Relaxed surfaces of IrAs2 (Fdd2)

Miller indices refer to the conventional cell with roughly a = 10.3 Å, b = 12.2 Å, c = 6.8 Å. A slab's termination, or an adsorbate's site, needn't be the most stable one. Unless it was free, the lattice is the bulk crystal's, which may come from another functional.

A (101) slab (32 As and 16 Ir atoms), relaxed in r2SCAN with the first 24 atoms held:
48
Lattice="6.158 0 0 0 12.2092 0 0 0 23.9933" pbc="T T F"
As 2.489 6.879 9.987
As 5.568 8.383 9.987
As 2.235 0.781 10.078
As 5.314 2.272 10.078
Ir 4.536 0 10.393
Ir 1.457 3.052 10.393
Ir 4.753 6.105 10.722
Ir 1.674 9.157 10.722
As 0.86 5.324 10.983
As 3.939 9.937 10.983
As 3.754 3.826 11.179
As 0.675 11.435 11.179
As 4.348 0.774 12.814
As 1.269 2.278 12.814
As 4.094 6.885 12.905
As 1.015 8.376 12.905
Ir 0.237 6.105 13.22
Ir 3.316 9.157 13.22
Ir 0.454 0 13.549
Ir 3.533 3.052 13.549
As 5.798 3.833 13.81
As 2.719 11.429 13.81
As 2.534 5.33 14.006
As 5.613 9.931 14.006
As 0.603 0.789 7.314
As 3.682 2.263 7.314
As 0.468 6.903 7.3
As 3.547 8.358 7.3
Ir 2.678 6.172 7.717
Ir 5.757 9.09 7.717
Ir 2.772 0.054 7.931
Ir 5.851 2.998 7.931
As 1.981 3.874 8.023
As 5.06 11.388 8.023
As 4.968 5.322 8.218
As 1.889 9.939 8.218
As 6.13 6.893 15.778
As 3.051 8.368 15.778
As 6.053 0.816 15.869
As 2.974 2.236 15.869
Ir 5.269 3.141 15.992
Ir 2.19 12.12 15.992
Ir 2.246 6.072 16.235
Ir 5.325 9.19 16.235
As 4.454 5.315 16.578
As 1.375 9.947 16.578
As 1.285 3.861 16.672
As 4.364 11.4 16.672

A (010) slab (16 As and 8 Ir atoms), relaxed in r2SCAN:
24
Lattice="6.158 0 0 -2.4401 5.654 0 0 0 25.0379" pbc="T T F"
As 4.684 1.008 7.072
As 0.756 3.535 7.196
Ir 0.76 1.204 8.076
Ir 2.824 4.531 8.095
As 3.112 2.068 8.669
As -0.983 4.608 8.664
As 0.232 1.832 10.232
As 1.858 4.871 10.236
Ir 4.11 1.569 10.999
Ir -0.409 4.063 10.996
As 1.872 0.813 11.771
As 3.45 3.754 11.759
As 4.951 0.813 13.267
As 0.371 3.754 13.279
Ir 1.031 1.569 14.039
Ir 2.67 4.063 14.042
As 3.311 1.832 14.806
As -1.221 4.871 14.802
As 0.033 2.068 16.369
As 2.096 4.608 16.374
Ir -0.255 4.531 16.943
Ir 3.839 1.204 16.962
As 3.835 3.535 17.842
As 1.605 1.008 17.966

A (110) slab (24 As and 12 Ir atoms), relaxed in r2SCAN:
36
Lattice="6.7669 0 0 0 7.9837 0 0 0 25.8701" pbc="T T F"
As 0.038 2.872 7.57
As 3.362 2.591 7.738
As 5.108 6.889 8.311
As 1.636 7.11 8.27
Ir 5.288 1.411 8.952
Ir 1.474 1.464 9.044
Ir 3.153 5.356 9.028
Ir 0.201 5.359 9.078
As 5.075 3.86 9.619
As 1.66 3.692 9.98
As 3.435 0.989 10.585
As 6.697 0.846 10.812
As 3.356 6.557 11.077
As 0.015 6.407 11.3
As 5.032 3.756 12.117
As 1.719 3.57 12.396
Ir 3.589 2.028 12.935
Ir 6.549 2.028 12.935
Ir 1.871 6.02 12.935
Ir 4.878 6.02 12.935
As 1.719 0.485 13.474
As 5.032 0.3 13.753
As 0.015 5.632 14.57
As 3.356 5.482 14.793
As 6.697 3.209 15.058
As 3.435 3.067 15.285
As 1.66 0.364 15.89
As 5.075 0.195 16.251
Ir 1.474 2.592 16.826
Ir 0.201 6.681 16.793
Ir 3.153 6.684 16.842
Ir 5.288 2.644 16.918
As 1.636 4.929 17.6
As 5.108 5.15 17.559
As 3.362 1.464 18.132
As 0.038 1.183 18.3

A (111) slab (16 As and 8 Ir atoms), relaxed in r2SCAN with the first 8 atoms held:
24
Lattice="6.158 0 0 -1.859 6.7274 0 0 0 24.3804" pbc="T T F"
As 1.596 1.671 10.437
Ir 3.897 2.247 11.051
As 0.036 2.619 12.09
As -1.229 5.89 12.291
As 3.3 4.061 12.541
Ir 1.035 4.878 12.633
As 3.709 0.527 12.923
Ir -0.185 0.921 13.915
As -0.524 6.419 7.239
As 3.058 1.438 7.381
Ir 5.319 0.694 7.66
As 0.005 2.901 7.775
Ir 2.141 3.229 8.806
As 4.433 3.926 9.238
Ir -1.039 6.204 9.721
As 4.671 0.298 9.861
As 1.201 5.149 10.129
As 2.101 1.522 14.408
Ir 2.833 3.779 14.816
As 0.513 4.598 15.05
As 4.956 2.798 15.247
As 3.561 5.954 15.674
Ir -0.234 6.601 16.013
As 3.606 0.144 17.156
